Relaxed surfaces of Mg2CuZn3 (R-3m)

Miller indices refer to the conventional cell with roughly a = 5.1 Å, c = 12.5 Å. A slab's termination, or an adsorbate's site, needn't be the most stable one. Unless it was free, the lattice is the bulk crystal's, which may come from another functional.

A (02-21) slab (8 Cu, 16 Mg and 24 Zn atoms), relaxed in r2SCAN:
48
Lattice="5.0743 0 0 0 16.8021 0 0 0 22.9743" pbc="T T F"
Cu 0 16.782 7.559
Mg 0 4.59 8.024
Mg 2.537 12.912 8.027
Zn 0 14.46 8.086
Zn 1.251 1.993 8.165
Zn 3.823 1.993 8.165
Zn 2.537 6.125 8.159
Zn 1.303 10.352 8.216
Zn 3.772 10.352 8.216
Mg 2.537 16.077 8.322
Mg 0 7.656 8.407
Cu 2.537 3.822 9.321
Cu 0 12.247 9.308
Mg 2.537 8.388 10.102
Mg 0 16.765 10.181
Zn 2.537 1.503 10.365
Zn 1.27 5.744 10.401
Zn 3.804 5.744 10.401
Zn 0 9.913 10.382
Zn 1.269 14.147 10.377
Zn 3.805 14.147 10.377
Mg 0 3.074 10.682
Mg 2.537 11.468 10.716
Cu 0 7.639 11.487
Cu 2.537 16.031 11.487
Mg 2.537 3.795 12.292
Mg 0 12.203 12.258
Zn 1.267 1.124 12.574
Zn 3.807 1.124 12.574
Zn 0 5.365 12.61
Zn 1.268 9.524 12.597
Zn 3.807 9.524 12.597
Zn 2.537 13.758 12.592
Mg 2.537 6.906 12.794
Mg 0 15.283 12.872
Cu 0 3.047 13.653
Cu 2.537 11.424 13.666
Mg 2.537 16.015 14.567
Mg 0 7.594 14.653
Zn 0 0.744 14.815
Zn 1.286 4.876 14.809
Zn 3.788 4.876 14.809
Zn 1.234 13.319 14.758
Zn 3.84 13.319 14.758
Zn 2.537 9.211 14.888
Mg 0 10.758 14.947
Mg 2.537 2.278 14.95
Cu 2.537 6.889 15.415

A (02-21) slab with H added as an adsorbate (16 Cu, 1 H, 32 Mg and 48 Zn atoms), relaxed in r2SCAN with the first 50 atoms held:
97
Lattice="10.1485 0 0 0 16.8021 0 0 0 22.9743" pbc="T T F"
Cu 0 16.782 6.309
Cu 5.074 16.782 6.309
Mg 0 4.59 6.774
Mg 5.074 4.59 6.774
Mg 2.537 12.912 6.777
Mg 7.611 12.912 6.777
Zn 0 14.46 6.836
Zn 5.074 14.46 6.836
Zn 1.251 1.993 6.915
Zn 3.823 1.993 6.915
Zn 6.326 1.993 6.915
Zn 8.897 1.993 6.915
Zn 2.537 6.125 6.909
Zn 7.611 6.125 6.909
Zn 1.303 10.352 6.966
Zn 3.772 10.352 6.966
Zn 6.377 10.352 6.966
Zn 8.846 10.352 6.966
Mg 2.537 16.077 7.072
Mg 7.611 16.077 7.072
Mg 0 7.656 7.157
Mg 5.074 7.656 7.157
Cu 2.537 3.822 8.071
Cu 7.611 3.822 8.071
Cu 0 12.247 8.058
Cu 5.074 12.247 8.058
Mg 2.537 8.388 8.852
Mg 7.611 8.388 8.852
Mg 0 16.765 8.931
Mg 5.074 16.765 8.931
Zn 2.537 1.503 9.115
Zn 7.611 1.503 9.115
Zn 0 9.913 9.132
Zn 5.074 9.913 9.132
Zn 1.269 14.147 9.127
Zn 3.805 14.147 9.127
Zn 6.344 14.147 9.127
Zn 8.879 14.147 9.127
Zn 1.27 5.744 9.151
Zn 3.804 5.744 9.151
Zn 6.345 5.744 9.151
Zn 8.878 5.744 9.151
Mg 0 3.074 9.432
Mg 5.074 3.074 9.432
Mg 2.537 11.468 9.466
Mg 7.611 11.468 9.466
Cu 0 7.639 10.237
Cu 5.074 7.639 10.237
Cu 2.537 16.031 10.237
Cu 7.611 16.031 10.237
Mg 2.532 3.789 11.025
Mg 7.617 3.793 11.03
Mg 5.076 12.209 11.008
Mg 10.146 12.204 11.004
Zn 1.25 1.14 11.27
Zn 6.339 1.122 11.311
Zn 8.89 1.115 11.326
Zn 10.147 5.372 11.346
Zn 1.266 9.524 11.341
Zn 3.809 9.529 11.339
Zn 6.339 9.525 11.34
Zn 8.883 9.528 11.335
Zn 2.54 13.743 11.327
Zn 7.611 13.756 11.336
Zn 3.783 1.112 11.365
Zn 5.07 5.358 11.352
Mg 2.54 6.903 11.529
Mg 7.61 6.907 11.525
Mg 5.089 15.277 11.609
Mg 10.139 15.277 11.594
Cu 5.077 3.042 12.406
Cu 0.002 3.059 12.351
Cu 2.535 11.421 12.415
Cu 7.612 11.423 12.413
Mg 2.533 16.011 13.268
Mg 7.615 16.012 13.296
Mg 0.002 7.592 13.353
Mg 5.074 7.594 13.361
Zn 5.107 0.739 13.548
Zn 1.292 4.86 13.532
Zn 6.364 4.872 13.547
Zn 8.861 4.866 13.535
Zn 1.229 13.322 13.477
Zn 3.843 13.321 13.492
Zn 6.304 13.318 13.491
Zn 8.919 13.321 13.491
Zn 10.075 0.789 13.565
Zn 3.786 4.865 13.552
Zn 2.541 9.198 13.617
Zn 7.616 9.201 13.61
Mg 2.495 2.266 13.689
Mg 7.597 2.283 13.694
Mg 0 10.766 13.669
Mg 5.069 10.767 13.674
Cu 2.535 6.882 14.146
Cu 7.617 6.885 14.145
H 1.404 0.586 14.424

A (02-21) slab with H added as an adsorbate (16 Cu, 1 H, 32 Mg and 48 Zn atoms), relaxed in r2SCAN with the first 50 atoms held:
97
Lattice="10.1485 0 0 0 16.8021 0 0 0 22.9743" pbc="T T F"
Cu 0 16.782 6.309
Cu 5.074 16.782 6.309
Mg 0 4.59 6.774
Mg 5.074 4.59 6.774
Mg 2.537 12.912 6.777
Mg 7.611 12.912 6.777
Zn 0 14.46 6.836
Zn 5.074 14.46 6.836
Zn 1.251 1.993 6.915
Zn 3.823 1.993 6.915
Zn 6.326 1.993 6.915
Zn 8.897 1.993 6.915
Zn 2.537 6.125 6.909
Zn 7.611 6.125 6.909
Zn 1.303 10.352 6.966
Zn 3.772 10.352 6.966
Zn 6.377 10.352 6.966
Zn 8.846 10.352 6.966
Mg 2.537 16.077 7.072
Mg 7.611 16.077 7.072
Mg 0 7.656 7.157
Mg 5.074 7.656 7.157
Cu 2.537 3.822 8.071
Cu 7.611 3.822 8.071
Cu 0 12.247 8.058
Cu 5.074 12.247 8.058
Mg 2.537 8.388 8.852
Mg 7.611 8.388 8.852
Mg 0 16.765 8.931
Mg 5.074 16.765 8.931
Zn 2.537 1.503 9.115
Zn 7.611 1.503 9.115
Zn 0 9.913 9.132
Zn 5.074 9.913 9.132
Zn 1.269 14.147 9.127
Zn 3.805 14.147 9.127
Zn 6.344 14.147 9.127
Zn 8.879 14.147 9.127
Zn 1.27 5.744 9.151
Zn 3.804 5.744 9.151
Zn 6.345 5.744 9.151
Zn 8.878 5.744 9.151
Mg 0 3.074 9.432
Mg 5.074 3.074 9.432
Mg 2.537 11.468 9.466
Mg 7.611 11.468 9.466
Cu 0 7.639 10.237
Cu 5.074 7.639 10.237
Cu 2.537 16.031 10.237
Cu 7.611 16.031 10.237
Mg 2.538 3.791 11.031
Mg 7.611 3.796 11.032
Mg 0.001 12.214 10.984
Mg 5.073 12.207 11.004
Zn 1.265 1.124 11.315
Zn 3.808 1.127 11.312
Zn 6.338 1.128 11.326
Zn 8.881 1.133 11.317
Zn 5.08 5.356 11.337
Zn 10.144 5.362 11.345
Zn 3.803 9.523 11.333
Zn 6.343 9.523 11.346
Zn 8.884 9.529 11.339
Zn 2.535 13.759 11.338
Zn 7.608 13.761 11.331
Zn 1.262 9.517 11.37
Mg 2.549 6.895 11.515
Mg 7.6 6.903 11.523
Mg 5.07 15.286 11.61
Mg 10.146 15.288 11.609
Cu 0.004 3.051 12.392
Cu 5.057 3.066 12.4
Cu 2.518 11.433 12.425
Cu 7.602 11.434 12.411
Mg 5.095 7.587 13.344
Mg 10.121 7.575 13.337
Mg 2.536 16.031 13.286
Mg 7.609 16.025 13.284
Zn 1.292 4.876 13.528
Zn 3.774 4.924 13.54
Zn 6.363 4.877 13.539
Zn 8.857 4.871 13.542
Zn 1.22 13.339 13.485
Zn 3.843 13.325 13.485
Zn 6.302 13.337 13.485
Zn 8.908 13.347 13.484
Zn 0 0.758 13.561
Zn 5.064 0.759 13.558
Zn 7.626 9.203 13.617
Zn 2.653 9.263 13.611
Mg 10.11 10.814 13.644
Mg 2.539 2.297 13.686
Mg 7.61 2.286 13.692
Mg 5.115 10.776 13.687
Cu 7.613 6.888 14.145
Cu 2.517 6.915 14.172
H 1.673 8.225 14.664

A (02-21) slab with H added as an adsorbate (16 Cu, 1 H, 32 Mg and 48 Zn atoms), relaxed in r2SCAN with the first 50 atoms held:
97
Lattice="10.1485 0 0 0 16.8021 0 0 0 22.9743" pbc="T T F"
Cu 0 16.782 6.309
Cu 5.074 16.782 6.309
Mg 0 4.59 6.774
Mg 5.074 4.59 6.774
Mg 2.537 12.912 6.777
Mg 7.611 12.912 6.777
Zn 0 14.46 6.836
Zn 5.074 14.46 6.836
Zn 1.251 1.993 6.915
Zn 3.823 1.993 6.915
Zn 6.326 1.993 6.915
Zn 8.897 1.993 6.915
Zn 2.537 6.125 6.909
Zn 7.611 6.125 6.909
Zn 1.303 10.352 6.966
Zn 3.772 10.352 6.966
Zn 6.377 10.352 6.966
Zn 8.846 10.352 6.966
Mg 2.537 16.077 7.072
Mg 7.611 16.077 7.072
Mg 0 7.656 7.157
Mg 5.074 7.656 7.157
Cu 2.537 3.822 8.071
Cu 7.611 3.822 8.071
Cu 0 12.247 8.058
Cu 5.074 12.247 8.058
Mg 2.537 8.388 8.852
Mg 7.611 8.388 8.852
Mg 0 16.765 8.931
Mg 5.074 16.765 8.931
Zn 2.537 1.503 9.115
Zn 7.611 1.503 9.115
Zn 0 9.913 9.132
Zn 5.074 9.913 9.132
Zn 1.269 14.147 9.127
Zn 3.805 14.147 9.127
Zn 6.344 14.147 9.127
Zn 8.879 14.147 9.127
Zn 1.27 5.744 9.151
Zn 3.804 5.744 9.151
Zn 6.345 5.744 9.151
Zn 8.878 5.744 9.151
Mg 0 3.074 9.432
Mg 5.074 3.074 9.432
Mg 2.537 11.468 9.466
Mg 7.611 11.468 9.466
Cu 0 7.639 10.237
Cu 5.074 7.639 10.237
Cu 2.537 16.031 10.237
Cu 7.611 16.031 10.237
Mg 2.537 3.792 11.036
Mg 7.611 3.789 11.031
Mg 0.017 12.208 11.008
Mg 5.057 12.208 11.008
Zn 1.265 1.129 11.311
Zn 3.809 1.129 11.311
Zn 6.342 1.122 11.316
Zn 8.881 1.122 11.316
Zn 1.266 9.526 11.332
Zn 3.808 9.526 11.332
Zn 6.34 9.531 11.341
Zn 8.882 9.531 11.341
Zn 2.537 13.735 11.324
Zn 7.611 13.756 11.346
Zn 0.001 5.36 11.352
Zn 5.073 5.36 11.352
Mg 2.537 6.901 11.529
Mg 7.611 6.9 11.529
Mg 0.014 15.277 11.62
Mg 5.06 15.277 11.62
Cu 5.077 3.042 12.392
Cu 10.145 3.042 12.392
Cu 2.537 11.421 12.387
Cu 7.611 11.429 12.424
Mg 2.537 16.004 13.309
Mg 7.611 16.017 13.288
Mg 0 7.587 13.36
Mg 5.075 7.587 13.36
Zn 1.29 4.861 13.547
Zn 3.785 4.861 13.547
Zn 6.364 4.861 13.544
Zn 8.859 4.861 13.544
Zn 1.24 13.293 13.546
Zn 3.834 13.293 13.546
Zn 6.298 13.32 13.495
Zn 8.925 13.32 13.495
Zn 0.005 0.739 13.557
Zn 5.07 0.739 13.557
Zn 2.537 9.202 13.605
Zn 7.611 9.195 13.609
Mg 2.537 2.267 13.692
Mg 7.611 2.272 13.691
Mg 0.005 10.752 13.681
Mg 5.069 10.752 13.681
Cu 2.537 6.882 14.146
Cu 7.611 6.878 14.145
H 2.537 14.12 14.485

A (02-21) slab with CH3 added as an adsorbate (1 C, 16 Cu, 3 H, 32 Mg and 48 Zn atoms), relaxed in r2SCAN with the first 50 atoms held:
100
Lattice="10.1485 0 0 0 16.8021 0 0 0 22.9743" pbc="T T F"
Cu 0 16.782 6.309
Cu 5.074 16.782 6.309
Mg 0 4.59 6.774
Mg 5.074 4.59 6.774
Mg 2.537 12.912 6.777
Mg 7.611 12.912 6.777
Zn 0 14.46 6.836
Zn 5.074 14.46 6.836
Zn 1.251 1.993 6.915
Zn 3.823 1.993 6.915
Zn 6.326 1.993 6.915
Zn 8.897 1.993 6.915
Zn 2.537 6.125 6.909
Zn 7.611 6.125 6.909
Zn 1.303 10.352 6.966
Zn 3.772 10.352 6.966
Zn 6.377 10.352 6.966
Zn 8.846 10.352 6.966
Mg 2.537 16.077 7.072
Mg 7.611 16.077 7.072
Mg 0 7.656 7.157
Mg 5.074 7.656 7.157
Cu 2.537 3.822 8.071
Cu 7.611 3.822 8.071
Cu 0 12.247 8.058
Cu 5.074 12.247 8.058
Mg 2.537 8.388 8.852
Mg 7.611 8.388 8.852
Mg 0 16.765 8.931
Mg 5.074 16.765 8.931
Zn 2.537 1.503 9.115
Zn 7.611 1.503 9.115
Zn 0 9.913 9.132
Zn 5.074 9.913 9.132
Zn 1.269 14.147 9.127
Zn 3.805 14.147 9.127
Zn 6.344 14.147 9.127
Zn 8.879 14.147 9.127
Zn 1.27 5.744 9.151
Zn 3.804 5.744 9.151
Zn 6.345 5.744 9.151
Zn 8.878 5.744 9.151
Mg 0 3.074 9.432
Mg 5.074 3.074 9.432
Mg 2.537 11.468 9.466
Mg 7.611 11.468 9.466
Cu 0 7.639 10.237
Cu 5.074 7.639 10.237
Cu 2.537 16.031 10.237
Cu 7.611 16.031 10.237
Mg 2.537 3.797 11.017
Mg 7.62 3.792 11.023
Mg 0 12.206 11.005
Mg 5.068 12.201 11.002
Zn 3.819 1.125 11.297
Zn 6.358 1.124 11.343
Zn 8.893 1.115 11.335
Zn 0.01 5.392 11.344
Zn 1.266 9.528 11.333
Zn 3.808 9.526 11.343
Zn 6.34 9.527 11.339
Zn 8.882 9.523 11.341
Zn 7.601 13.727 11.311
Zn 2.532 13.753 11.331
Zn 1.267 1.099 11.407
Zn 5.084 5.361 11.353
Mg 2.544 6.908 11.528
Mg 7.612 6.905 11.53
Mg 0.006 15.288 11.623
Mg 5.036 15.262 11.579
Cu 0.006 3.089 12.306
Cu 5.086 3.045 12.401
Cu 2.527 11.425 12.418
Cu 7.617 11.419 12.42
Mg 7.532 15.95 13.146
Mg 2.56 16.018 13.281
Mg 0 7.597 13.36
Mg 5.076 7.592 13.368
Zn 5.076 0.717 13.544
Zn 1.298 4.855 13.536
Zn 3.798 4.883 13.542
Zn 8.869 4.878 13.52
Zn 1.226 13.334 13.491
Zn 3.836 13.317 13.487
Zn 6.294 13.31 13.478
Zn 8.913 13.335 13.472
Zn 0.002 0.882 13.632
Zn 6.375 4.864 13.551
Zn 2.53 9.201 13.608
Zn 7.606 9.201 13.616
Mg 2.629 2.297 13.666
Mg 7.678 2.28 13.688
Mg 5.075 10.76 13.678
Mg 10.145 10.771 13.672
Cu 2.532 6.883 14.144
Cu 7.617 6.885 14.149
C 9.139 0.951 15.42
H 8.163 1.418 15.645
H 9.027 16.73 15.788
H 9.843 1.466 16.077

A (11-23) slab (8 Cu, 16 Mg and 24 Zn atoms), relaxed in r2SCAN:
48
Lattice="8.7856 0 0 2.9176 9.7083 0 0 0 22.9707" pbc="T T F"
Zn 3.667 5.538 7.369
Mg 8.004 4.198 8.033
Mg 9.434 9.085 8.031
Zn 10.262 6.22 8.129
Zn 8.913 1.327 8.201
Zn 5.139 3.733 8.174
Zn 6.553 8.667 8.228
Mg 2.227 3.248 8.398
Cu 5.812 6.133 8.377
Mg 3.658 8.146 8.422
Cu 4.395 1.233 8.462
Zn 6.634 1.997 9.21
Zn 8.06 6.817 9.186
Mg 2.199 0.674 10.127
Mg 3.65 5.522 10.201
Zn 8.057 0.202 10.356
Cu 8.793 2.64 10.417
Zn 4.4 2.684 10.419
Zn 9.539 5.067 10.354
Zn 5.868 7.49 10.425
Cu 10.216 7.487 10.396
Mg 6.565 4.623 10.683
Mg 8.022 9.462 10.709
Zn 2.194 3.31 11.495
Zn 3.641 8.15 11.476
Mg 6.599 1.998 12.261
Mg 8.056 6.837 12.288
Zn 8.753 3.97 12.546
Zn 3.646 1.549 12.615
Cu 4.405 3.973 12.575
Zn 5.082 6.393 12.617
Cu 5.828 8.82 12.554
Zn 10.22 8.776 12.552
Mg 0.718 1.078 12.844
Mg 2.185 5.938 12.769
Zn 6.561 4.643 13.785
Zn 7.987 9.463 13.761
Cu 7.308 0.519 14.509
Mg 2.177 3.314 14.548
Cu 8.809 5.327 14.594
Mg 3.608 8.212 14.573
Zn 8.068 2.793 14.743
Zn 2.79 0.425 14.77
Zn 4.359 5.24 14.842
Zn 9.482 7.727 14.797
Mg 5.187 2.375 14.94
Mg 6.617 7.262 14.937
Zn 2.169 5.922 15.602

A (11-23) slab with H added as an adsorbate (8 Cu, 1 H, 16 Mg and 24 Zn atoms), relaxed in r2SCAN with the first 25 atoms held:
49
Lattice="8.7856 0 0 2.9176 9.7083 0 0 0 22.9707" pbc="T T F"
Zn 3.667 5.538 6.119
Mg 8.004 4.198 6.783
Mg 9.434 9.085 6.781
Zn 5.139 3.733 6.924
Zn 10.262 6.22 6.879
Zn 8.913 1.327 6.951
Zn 6.553 8.667 6.978
Mg 2.227 3.248 7.148
Cu 5.812 6.133 7.127
Cu 4.395 1.233 7.212
Mg 3.658 8.146 7.172
Zn 8.06 6.817 7.936
Zn 6.634 1.997 7.96
Mg 2.199 0.674 8.877
Mg 3.65 5.522 8.951
Zn 8.057 0.202 9.106
Zn 9.539 5.067 9.104
Cu 10.216 7.487 9.146
Cu 8.793 2.64 9.167
Zn 4.4 2.684 9.169
Zn 5.868 7.49 9.175
Mg 6.565 4.623 9.433
Mg 8.022 9.462 9.459
Zn 2.194 3.31 10.245
Zn 3.641 8.15 10.226
Mg 6.583 1.992 11.027
Mg 8.054 6.833 11.041
Zn 3.656 1.51 11.302
Zn 8.746 3.964 11.298
Zn 10.221 8.774 11.3
Cu 4.37 3.939 11.396
Zn 5.085 6.382 11.366
Cu 5.803 8.835 11.36
Mg 2.182 5.938 11.533
Mg 0.712 1.078 11.592
Zn 6.551 4.629 12.531
Zn 8.015 9.452 12.464
Cu 7.308 0.511 13.281
Mg 2.185 3.307 13.316
Mg 3.594 8.208 13.342
Cu 8.815 5.307 13.358
Zn 8.054 2.79 13.504
Zn 2.808 0.366 13.552
Zn 4.344 5.261 13.593
Zn 9.481 7.715 13.555
Mg 5.157 2.332 13.711
Mg 6.622 7.256 13.703
H 3.196 1.766 14.439
Zn 2.161 5.919 14.391

A (11-23) slab with H added as an adsorbate (8 Cu, 1 H, 16 Mg and 24 Zn atoms), relaxed in r2SCAN with the first 25 atoms held:
49
Lattice="8.7856 0 0 2.9176 9.7083 0 0 0 22.9707" pbc="T T F"
Zn 3.667 5.538 6.119
Mg 8.004 4.198 6.783
Mg 9.434 9.085 6.781
Zn 5.139 3.733 6.924
Zn 10.262 6.22 6.879
Zn 8.913 1.327 6.951
Zn 6.553 8.667 6.978
Mg 2.227 3.248 7.148
Cu 5.812 6.133 7.127
Cu 4.395 1.233 7.212
Mg 3.658 8.146 7.172
Zn 8.06 6.817 7.936
Zn 6.634 1.997 7.96
Mg 2.199 0.674 8.877
Mg 3.65 5.522 8.951
Zn 8.057 0.202 9.106
Zn 9.539 5.067 9.104
Cu 10.216 7.487 9.146
Cu 8.793 2.64 9.167
Zn 4.4 2.684 9.169
Zn 5.868 7.49 9.175
Mg 6.565 4.623 9.433
Mg 8.022 9.462 9.459
Zn 2.194 3.31 10.245
Zn 3.641 8.15 10.226
Mg 6.588 1.995 11.021
Mg 8.044 6.839 11.043
Cu 4.39 3.967 11.34
Zn 8.75 3.974 11.299
Cu 5.848 8.84 11.254
Zn 10.21 8.777 11.291
Zn 3.626 1.54 11.385
Zn 5.079 6.419 11.407
Mg 2.173 5.927 11.527
Mg 0.715 1.086 11.587
Zn 6.55 4.636 12.538
Zn 8.003 9.462 12.475
Cu 7.327 0.509 13.26
Mg 2.165 3.314 13.322
Mg 3.588 8.213 13.342
Cu 8.808 5.314 13.359
Zn 2.826 0.484 13.541
Zn 8.053 2.791 13.496
Zn 4.326 5.241 13.581
Zn 9.464 7.721 13.55
Mg 5.193 2.366 13.709
Mg 6.597 7.311 13.698
Zn 2.155 5.934 14.385
H 5.26 8.842 14.464

A (11-23) slab with CH3 added as an adsorbate (1 C, 8 Cu, 3 H, 16 Mg and 24 Zn atoms), relaxed in r2SCAN with the first 25 atoms held:
52
Lattice="8.7856 0 0 2.9176 9.7083 0 0 0 22.9707" pbc="T T F"
Zn 3.667 5.538 6.119
Mg 8.004 4.198 6.783
Mg 9.434 9.085 6.781
Zn 5.139 3.733 6.924
Zn 10.262 6.22 6.879
Zn 8.913 1.327 6.951
Zn 6.553 8.667 6.978
Mg 2.227 3.248 7.148
Cu 5.812 6.133 7.127
Cu 4.395 1.233 7.212
Mg 3.658 8.146 7.172
Zn 8.06 6.817 7.936
Zn 6.634 1.997 7.96
Mg 2.199 0.674 8.877
Mg 3.65 5.522 8.951
Zn 8.057 0.202 9.106
Zn 9.539 5.067 9.104
Cu 10.216 7.487 9.146
Cu 8.793 2.64 9.167
Zn 4.4 2.684 9.169
Zn 5.868 7.49 9.175
Mg 6.565 4.623 9.433
Mg 8.022 9.462 9.459
Zn 2.194 3.31 10.245
Zn 3.641 8.15 10.226
Mg 6.591 1.993 11.009
Mg 8.054 6.841 11.029
Cu 4.4 3.971 11.321
Zn 8.751 3.974 11.293
Cu 5.83 8.822 11.306
Zn 10.21 8.778 11.282
Zn 3.609 1.547 11.44
Zn 5.081 6.409 11.402
Mg 2.164 5.926 11.514
Mg 0.722 1.084 11.597
Zn 6.562 4.638 12.535
Zn 8.019 9.472 12.458
Cu 7.332 0.508 13.261
Mg 2.176 3.32 13.292
Cu 8.811 5.331 13.346
Mg 3.568 8.199 13.26
Zn 8.075 2.785 13.487
Zn 2.823 0.384 13.556
Zn 4.335 5.234 13.579
Zn 9.475 7.734 13.55
Mg 5.228 2.387 13.678
Mg 6.634 7.313 13.673
Zn 2.165 5.94 14.367
C 5.365 8.996 15.291
H 5.954 8.128 15.634
H 4.331 8.743 15.55
H 2.735 0.073 15.995
